Crystal record: KCuH3 (P63/mmc)

This crystal was derived from KPdH3 (P63/mmc; itself a constructed crystal) by replacing Pd by Cu.

Method
PBEsol: plane-wave DFT (our DFT code), gave the structure
HSE06: hybrid DFT (our DFT code), relaxed for itself
PET-OMat-S: machine-learned potential, relaxed for itself

Computing times, on virtual CPUs of a shared AMD EPYC server
Method | k-points | One run
PBEsol (our DFT code) | 7×7×6 | 13 s on 1 CPU
MGGAC (VASP) | 7×7×6 | not given
r2SCAN (our DFT code) | 7×7×6 | 13 s on 1 CPU
HSE06 (our DFT code) | 7×7×6 | 40 s on 4 CPUs
PET-OMat-S | n/a | under 1 s on 1 CPU
One run is the wall time to compute the 10-atom cell from scratch, at fixed geometry with those k-points, plus any analysis of its bands, orbitals and charges, which differs between methods.

HSE06 tends to make a metal's bands too wide and its moments too large, so a GGA is often nearer to measurement. The density of states is a broadened average over interpolated bands, and can be 20% or more from the value at the Fermi level itself. A review of the runs doubts the formation energy, density of states, band gap, shear modulus and bulk modulus from HSE06 (our DFT code), as the run may have ended in a false, metastable or unconverged electronic or spin state.

Properties
Property | Method and value
Formation energy (eV/atom) | PBEsol gives −0.066, HSE06 gives 0.022, PET-OMat-S gives −0.031
Volume per atom (Å³) | PBEsol gives 12.58, HSE06 gives 13.18, PET-OMat-S gives 13.04
Bulk modulus (GPa) | PBEsol gives 30, HSE06 gives 28, PET-OMat-S gives 29
Density of states at E_F (states/eV per atom) | PBEsol gives 0.20, HSE06 gives 0.15
Shear modulus (GPa) | PBEsol gives 19, HSE06 gives 17, PET-OMat-S gives 17
Debye temperature from elasticity (K) | PBEsol gives 370, HSE06 gives 356, PET-OMat-S gives 355
Highest phonon at Γ (cm⁻¹) | PBEsol gives 1379, HSE06 gives 1364, PET-OMat-S gives 1339

It has no band gap in PBEsol, and the states at the Fermi level are mainly H s and Cu d. It has none in HSE06 either.

Stability
At 0 K, PBEsol finds no imaginary vibration at the zone centre.

Structure
data_KCuH3
_symmetry_space_group_name_H-M 'P63/mmc'
_symmetry_Int_Tables_number 194
_cell_length_a 5.609
_cell_length_b 5.609
_cell_length_c 4.616
_cell_angle_alpha 90
_cell_angle_beta 90
_cell_angle_gamma 120
loop_
_atom_site_label
_atom_site_fract_x
_atom_site_fract_y
_atom_site_fract_z
H1 0.2653 0.1327 0.25
K1 0.3333 0.6667 0.25
Cu1 0 0 0